Relaxed crystal structures

PdPbSi (P213), relaxed in r2SCAN:
{"group": "P2_13", "cell": {"a": 6.364}, "sites": [["Pb", "4a", 0.1792, 0.1792, 0.1792], ["Pd", "4a", 0.4449, 0.4449, 0.4449], ["Si", "4a", 0.8196, 0.8196, 0.8196]]}

PdPbGe (P213), relaxed in r2SCAN:
{"group": "P2_13", "cell": {"a": 6.464}, "sites": [["Pb", "4a", 0.1955, 0.1955, 0.1955], ["Pd", "4a", 0.4553, 0.4553, 0.4553], ["Ge", "4a", 0.8011, 0.8011, 0.8011]]}

PdTlSi (P213), relaxed in r2SCAN:
{"group": "P2_13", "cell": {"a": 6.331}, "sites": [["Tl", "4a", 0.1415, 0.1415, 0.1415], ["Pd", "4a", 0.4475, 0.4475, 0.4475], ["Si", "4a", 0.8464, 0.8464, 0.8464]]}

PdPbBi (P213), relaxed in r2SCAN:
{"group": "P2_13", "cell": {"a": 6.781}, "sites": [["Pd", "4a", 0.2542, 0.2542, 0.2542], ["Pb", "4a", 0.6181, 0.6181, 0.6181], ["Bi", "4a", 0.8854, 0.8854, 0.8854]]}

PdBi2 (Pa-3), no spin, relaxed in r2SCAN:
{"group": "Pa-3", "cell": {"a": 6.775}, "sites": [["Pd", "4a", 0, 0, 0], ["Bi", "8c", 0.3693, 0.3693, 0.3693]]}
